Relaxed point defects in CdGaInGeN4 (I-4)

Each is one defect in a periodic cell, named by the atoms that it adds and removes. Nearby atoms may have rearranged, and its site needn't be the most stable one. Unless it was free, the lattice is the bulk crystal's, which may come from another functional.

One Ga vacancy (Cd10Ga9Ge10In10N40, net moment 1 μB), relaxed in r2SCAN:
79
Lattice="-4.7979 0 9.1599 -9.5957 4.7979 0 -16.7925 -7.1968 13.7399" pbc="T T T"
N -3.34 1.163 1.247
Ge -2.519 -0.191 2.172
In -9.564 2.394 2.318
N -3.557 -1.024 3.443
N -5.991 0.928 3.414
Ga -9.606 0.002 4.603
Ga -4.796 -0.016 4.605
Cd -11.806 2.5 4.768
N -10.546 -1.232 5.785
N -5.726 -1.214 5.811
N -13.392 1.205 5.785
N -8.666 1.191 5.807
Ge -9.581 -2.419 6.866
In -12.001 -0.046 6.887
In -7.194 -0.01 6.869
Ge -14.371 2.37 6.878
Ge -9.668 2.356 6.893
N -8.379 -1.48 7.948
N -15.579 1.402 7.94
N -10.765 -3.346 7.989
N -13.187 -1.496 7.984
N -10.795 1.359 8.016
N -13.163 3.313 7.959
Ga -16.8 2.318 9.129
Cd -14.362 4.758 9.141
Ga -11.976 -2.414 9.2
Cd -19.248 -0.106 9.184
Cd -9.597 -0.07 9.17
Cd -14.392 -0.028 9.177
Ga -11.982 2.358 9.184
N -15.845 3.537 10.309
N -12.921 -3.574 10.433
N -20.637 -1.193 10.446
N -15.848 -1.201 10.4
N -11.016 -1.238 10.421
N -12.93 1.145 10.366
N -17.754 1.164 10.364
In -19.248 -2.422 11.421
In -9.598 -2.483 11.504
In -14.393 -2.366 11.524
Ge -21.554 -0.03 11.484
Ge -16.802 0.006 11.487
Ge -11.979 -0.016 11.477
N -20.415 -3.906 12.537
N -15.598 -3.871 12.548
N -22.8 -1.002 12.509
N -17.99 -0.968 12.554
N -13.186 -0.936 12.581
N -20.409 0.943 12.63
N -15.611 0.983 12.589
Ga -19.201 -4.836 13.746
Ga -14.383 -4.845 13.712
Cd -21.562 -2.408 13.732
Cd -16.812 -2.413 13.732
Cd -11.999 -2.396 13.785
Ga -19.159 -0.01 13.765
N -22.99 -3.62 14.904
N -13.456 -3.636 14.938
N -24.921 -1.236 14.923
N -18.246 -3.656 14.973
N -20.103 -1.228 14.957
In -16.662 -4.742 15.962
Ge -23.997 -2.474 16.031
In -21.594 -0.044 16.02
In -21.618 -4.817 16.055
Ge -19.181 -2.426 16.052
N -25.188 -3.378 17.039
N -17.896 -6.387 17.09
N -20.408 -3.356 17.126
N -22.79 -1.479 17.103
Cd -24.064 -4.739 18.312
Ga -21.623 -2.388 18.348
N -27.536 -1.66 18.272
Cd -19.341 -4.582 18.555
N -22.542 -3.623 19.54
N -20.642 -6.029 19.561
In -28.69 -2.49 20.529
Ge -21.612 -4.82 20.636
N -22.793 -5.776 21.722
